Relaxed structures from a DFT study of the aqueous cleavage of the Si-Ge bond of SiH2F-GeH3 (a cluster model of SiGe) by HF; 3 further explicit waters

They can include metastable forms and fragments. Learned potentials proposed many of the starting structures.

The reactants' complex (2 F, 1 Ge, 12 H, 3 O and 1 Si atoms, singlet), relaxed in B3LYP-D4 in a continuum of water:
19
pbc="F F F"
F 2.402 -0.211 -3.347
Si 1.867 -0.412 -1.796
Ge -0.519 -0.266 -1.912
F 1.254 -0.729 0.849
O 0.563 1.896 1.494
O -0.87 -1.541 1.566
O -1.873 0.83 2.221
H 2.389 -1.74 -1.41
H 2.521 0.684 -1.05
H -0.946 0.049 -3.361
H -1.054 0.846 -0.992
H -1.171 -1.599 -1.497
H 0.323 -1.125 1.148
H 0.933 1.034 1.215
H 0.527 2.422 0.68
H -1.357 -0.698 1.811
H -1.348 -1.911 0.805
H -1.066 1.335 1.949
H -2.576 1.137 1.627

The products' complex (2 F, 1 Ge, 12 H, 3 O and 1 Si atoms, singlet), relaxed in B3LYP-D4 in a continuum of water:
19
pbc="F F F"
F -3.05 -1.614 1.367
Si -1.418 -1.224 1.393
Ge 1.221 -0.832 -2.334
F -1.443 -0.511 -0.09
O 0.548 -0.767 1.475
O -0.827 2.222 -0.634
O 1.03 1.799 1.329
H -0.929 -2.609 1.41
H -1.501 -0.293 2.528
H 2.253 -1.121 -3.439
H -0.166 -0.634 -2.967
H 1.178 -2.022 -1.358
H -1.182 1.315 -0.594
H 1.112 -1.226 0.829
H 0.79 0.217 1.421
H 0.404 2.067 0.609
H -1.565 2.79 -0.364
H 1.915 2.004 0.99
H 1.63 0.438 -1.571

An intermediate (2 F, 1 Ge, 12 H, 3 O and 1 Si atoms, singlet), relaxed in B3LYP-D4 in a continuum of water:
19
pbc="F F F"
F 0.705 3.469 0.885
Si 0.004 2.331 -0.232
Ge -0.711 0.868 1.533
F -0.741 1.123 -1.488
O 2.296 -1.094 -0.224
O -1.572 -2.599 -0.201
O 0.107 -1.213 -1.58
H -0.932 3.337 -0.792
H 1.305 2.085 -0.904
H 0.382 -0.167 1.906
H -1.976 0.041 1.19
H -1.026 1.632 2.844
H -0.261 -0.256 -1.578
H 2.934 -0.485 -0.63
H 2.053 -0.675 0.62
H -1.179 -3.39 0.203
H -1.838 -2.039 0.549
H 0.992 -1.181 -1.065
H -0.542 -1.787 -1.036

An intermediate (2 F, 1 Ge, 12 H, 3 O and 1 Si atoms, singlet), relaxed in B3LYP-D4 in a continuum of water:
19
pbc="F F F"
F -1.469 -0.035 -3.761
Si -0.931 -0.573 -2.261
Ge -0.66 1.5 -1.102
F -1.521 -0.937 2.156
O -0.18 -1.544 -0.236
O 2.127 -0.338 0.758
O 0.392 0.444 2.713
H -2.076 -1.424 -1.878
H 0.297 -1.279 -2.681
H 0.827 1.769 -0.786
H -1.43 1.511 0.233
H -1.174 2.683 -1.954
H 0.189 1.385 2.581
H -0.776 -1.403 0.527
H 0.688 -1.195 0.069
H -0.74 -0.337 2.409
H 2.927 -0.827 1.008
H 1.081 0.224 2.034
H 2.428 0.376 0.172

An intermediate (2 F, 1 Ge, 12 H, 3 O and 1 Si atoms, singlet), relaxed in B3LYP-D4 in a continuum of water:
19
pbc="F F F"
F -1.078 0.542 1.899
Si -1.344 1.637 0.74
Ge -1.726 -1.271 -1.412
F -1.483 3.029 1.547
O 2.411 1.059 -1.363
O 1.313 -1.087 -0.404
O 1.373 -0.942 2.176
H -0.156 1.742 -0.11
H -2.638 1.361 0.111
H -1.869 -2.517 -2.39
H -2.446 -0.214 -2.356
H -2.993 -1.6 -0.511
H 3.348 1.136 -1.116
H 1.399 -1.807 2.617
H 1.992 1.859 -1.007
H 1.741 -0.233 -0.763
H 0.3 -1.091 -0.699
H 0.517 -0.552 2.424
H 1.34 -1.051 0.617
